Relaxed structures from a DFT study of a single Cu adatom at an A step (with a square microfacet), with Mg in every second site of its edge, of Cu(111)

They can include metastable forms and reference structures, such as a clean host or a free molecule. Learned potentials proposed many of the starting structures, and made any amorphous part.

A clean slab (Cu78Mg2), relaxed in r2SCAN+rVV10 with the first 40 atoms held:
80
Lattice="10.0709 0 0 0 10.3808 0 0 0 23.7" pbc="T T F"
Cu 0 1.221 2
Cu 2.518 1.221 2
Cu 5.035 1.221 2
Cu 7.553 1.221 2
Cu 1.259 9.465 2.432
Cu 3.777 9.465 2.432
Cu 6.294 9.465 2.432
Cu 8.812 9.465 2.432
Cu 0 7.328 2.864
Cu 2.518 7.328 2.864
Cu 5.035 7.328 2.864
Cu 7.553 7.328 2.864
Cu 1.259 5.19 3.295
Cu 3.777 5.19 3.295
Cu 6.294 5.19 3.295
Cu 8.812 5.19 3.295
Cu 0 3.053 3.727
Cu 2.518 3.053 3.727
Cu 5.035 3.053 3.727
Cu 7.553 3.053 3.727
Cu 1.259 0.916 4.159
Cu 3.777 0.916 4.159
Cu 6.294 0.916 4.159
Cu 8.812 0.916 4.159
Cu 0 9.16 4.591
Cu 2.518 9.16 4.591
Cu 5.035 9.16 4.591
Cu 7.553 9.16 4.591
Cu 1.259 7.022 5.022
Cu 3.777 7.022 5.022
Cu 6.294 7.022 5.022
Cu 8.812 7.022 5.022
Cu 0 4.885 5.454
Cu 2.518 4.885 5.454
Cu 5.035 4.885 5.454
Cu 7.553 4.885 5.454
Cu 1.259 2.748 5.886
Cu 3.777 2.748 5.886
Cu 6.294 2.748 5.886
Cu 8.812 2.748 5.886
Cu 0.006 0.602 6.31
Cu 2.512 0.602 6.31
Cu 5.041 0.602 6.31
Cu 7.548 0.602 6.31
Cu 3.777 8.836 6.735
Cu 8.812 8.836 6.735
Cu 1.259 8.86 6.762
Cu 6.294 8.86 6.762
Cu 0.002 6.706 7.166
Cu 2.515 6.706 7.166
Cu 5.038 6.706 7.166
Cu 7.551 6.706 7.166
Cu 1.259 4.555 7.597
Cu 3.777 4.564 7.598
Cu 6.294 4.555 7.597
Cu 8.812 4.564 7.598
Cu 2.539 2.401 8.024
Cu 5.014 2.401 8.024
Cu 7.574 2.401 8.024
Cu 10.05 2.401 8.024
Cu 3.777 0.235 8.448
Cu 8.812 0.235 8.448
Cu 1.259 0.285 8.56
Cu 6.294 0.285 8.56
Cu 0 8.526 8.898
Cu 2.518 8.526 8.898
Cu 5.035 8.526 8.898
Cu 7.553 8.526 8.898
Cu 1.259 6.415 9.302
Cu 3.777 6.415 9.305
Cu 6.294 6.415 9.302
Cu 8.812 6.415 9.305
Cu 2.527 4.314 9.738
Cu 5.026 4.314 9.738
Cu 7.563 4.314 9.738
Cu 10.061 4.314 9.738
Cu 1.259 2.273 10.053
Cu 6.294 2.273 10.053
Mg 3.777 1.967 10.448
Mg 8.812 1.967 10.448

A clean slab (Cu78Mg2), relaxed in PBEsol with the first 40 atoms held:
80
Lattice="10.08 0 0 0 10.3902 0 0 0 23.7213" pbc="T T F"
Cu 0 1.222 2.002
Cu 2.52 1.222 2.002
Cu 5.04 1.222 2.002
Cu 7.56 1.222 2.002
Cu 1.26 9.473 2.434
Cu 3.78 9.473 2.434
Cu 6.3 9.473 2.434
Cu 8.82 9.473 2.434
Cu 0 7.334 2.866
Cu 2.52 7.334 2.866
Cu 5.04 7.334 2.866
Cu 7.56 7.334 2.866
Cu 1.26 5.195 3.298
Cu 3.78 5.195 3.298
Cu 6.3 5.195 3.298
Cu 8.82 5.195 3.298
Cu 0 3.056 3.731
Cu 2.52 3.056 3.731
Cu 5.04 3.056 3.731
Cu 7.56 3.056 3.731
Cu 1.26 0.917 4.163
Cu 3.78 0.917 4.163
Cu 6.3 0.917 4.163
Cu 8.82 0.917 4.163
Cu 0 9.168 4.595
Cu 2.52 9.168 4.595
Cu 5.04 9.168 4.595
Cu 7.56 9.168 4.595
Cu 1.26 7.029 5.027
Cu 3.78 7.029 5.027
Cu 6.3 7.029 5.027
Cu 8.82 7.029 5.027
Cu 0 4.889 5.459
Cu 2.52 4.889 5.459
Cu 5.04 4.889 5.459
Cu 7.56 4.889 5.459
Cu 1.26 2.75 5.891
Cu 3.78 2.75 5.891
Cu 6.3 2.75 5.891
Cu 8.82 2.75 5.891
Cu 0.005 0.603 6.315
Cu 2.514 0.603 6.315
Cu 5.045 0.603 6.315
Cu 7.554 0.603 6.315
Cu 3.78 8.846 6.739
Cu 8.82 8.846 6.739
Cu 1.26 8.868 6.765
Cu 6.3 8.868 6.765
Cu 0.002 6.713 7.17
Cu 2.518 6.713 7.17
Cu 5.042 6.713 7.17
Cu 7.558 6.713 7.17
Cu 1.26 4.56 7.601
Cu 3.78 4.568 7.603
Cu 6.3 4.56 7.601
Cu 8.82 4.568 7.603
Cu 2.54 2.404 8.029
Cu 5.02 2.404 8.029
Cu 7.58 2.404 8.029
Cu 10.06 2.404 8.029
Cu 3.78 0.236 8.454
Cu 8.82 0.236 8.454
Cu 1.26 0.287 8.565
Cu 6.3 0.287 8.565
Cu 0 8.535 8.9
Cu 2.52 8.535 8.9
Cu 5.04 8.535 8.9
Cu 7.56 8.535 8.9
Cu 1.26 6.425 9.305
Cu 3.78 6.424 9.308
Cu 6.3 6.425 9.305
Cu 8.82 6.424 9.308
Cu 2.528 4.326 9.74
Cu 5.032 4.326 9.74
Cu 7.568 4.326 9.74
Cu 10.072 4.326 9.74
Cu 1.26 2.285 10.059
Cu 6.3 2.285 10.059
Mg 3.78 1.988 10.441
Mg 8.82 1.988 10.441

A clean slab (Cu78Mg2), relaxed in RPBE with the first 40 atoms held:
80
Lattice="10.3891 0 0 0 10.7089 0 0 0 24.4489" pbc="T T F"
Cu 0 1.26 2.063
Cu 2.597 1.26 2.063
Cu 5.194 1.26 2.063
Cu 7.792 1.26 2.063
Cu 1.299 9.764 2.509
Cu 3.896 9.764 2.509
Cu 6.493 9.764 2.509
Cu 9.091 9.764 2.509
Cu 0 7.559 2.954
Cu 2.597 7.559 2.954
Cu 5.194 7.559 2.954
Cu 7.792 7.559 2.954
Cu 1.299 5.354 3.4
Cu 3.896 5.354 3.4
Cu 6.493 5.354 3.4
Cu 9.091 5.354 3.4
Cu 0 3.15 3.845
Cu 2.597 3.15 3.845
Cu 5.194 3.15 3.845
Cu 7.792 3.15 3.845
Cu 1.299 0.945 4.29
Cu 3.896 0.945 4.29
Cu 6.493 0.945 4.29
Cu 9.091 0.945 4.29
Cu 0 9.449 4.736
Cu 2.597 9.449 4.736
Cu 5.194 9.449 4.736
Cu 7.792 9.449 4.736
Cu 1.299 7.244 5.181
Cu 3.896 7.244 5.181
Cu 6.493 7.244 5.181
Cu 9.091 7.244 5.181
Cu 0 5.04 5.627
Cu 2.597 5.04 5.627
Cu 5.194 5.04 5.627
Cu 7.792 5.04 5.627
Cu 1.299 2.835 6.072
Cu 3.896 2.835 6.072
Cu 6.493 2.835 6.072
Cu 9.091 2.835 6.072
Cu 0.005 0.62 6.505
Cu 2.592 0.62 6.505
Cu 5.2 0.62 6.505
Cu 7.786 0.62 6.505
Cu 3.896 9.116 6.942
Cu 9.091 9.116 6.942
Cu 1.299 9.141 6.97
Cu 6.493 9.141 6.97
Cu 0.002 6.917 7.386
Cu 2.595 6.917 7.386
Cu 5.197 6.917 7.386
Cu 7.79 6.917 7.386
Cu 1.299 4.698 7.834
Cu 3.896 4.703 7.836
Cu 6.493 4.698 7.834
Cu 9.091 4.703 7.836
Cu 2.614 2.471 8.275
Cu 5.178 2.471 8.275
Cu 7.809 2.471 8.275
Cu 10.372 2.471 8.275
Cu 3.896 0.239 8.71
Cu 9.091 0.239 8.71
Cu 1.299 0.294 8.828
Cu 6.493 0.294 8.828
Cu -0.001 8.794 9.169
Cu 2.598 8.794 9.169
Cu 5.194 8.794 9.169
Cu 7.793 8.794 9.169
Cu 1.299 6.621 9.587
Cu 3.896 6.617 9.591
Cu 6.493 6.621 9.587
Cu 9.091 6.617 9.591
Cu 2.606 4.457 10.043
Cu 5.186 4.457 10.043
Cu 7.8 4.457 10.043
Cu 10.381 4.457 10.043
Cu 1.299 2.352 10.384
Cu 6.493 2.352 10.384
Mg 3.896 2.076 10.715
Mg 9.091 2.076 10.715
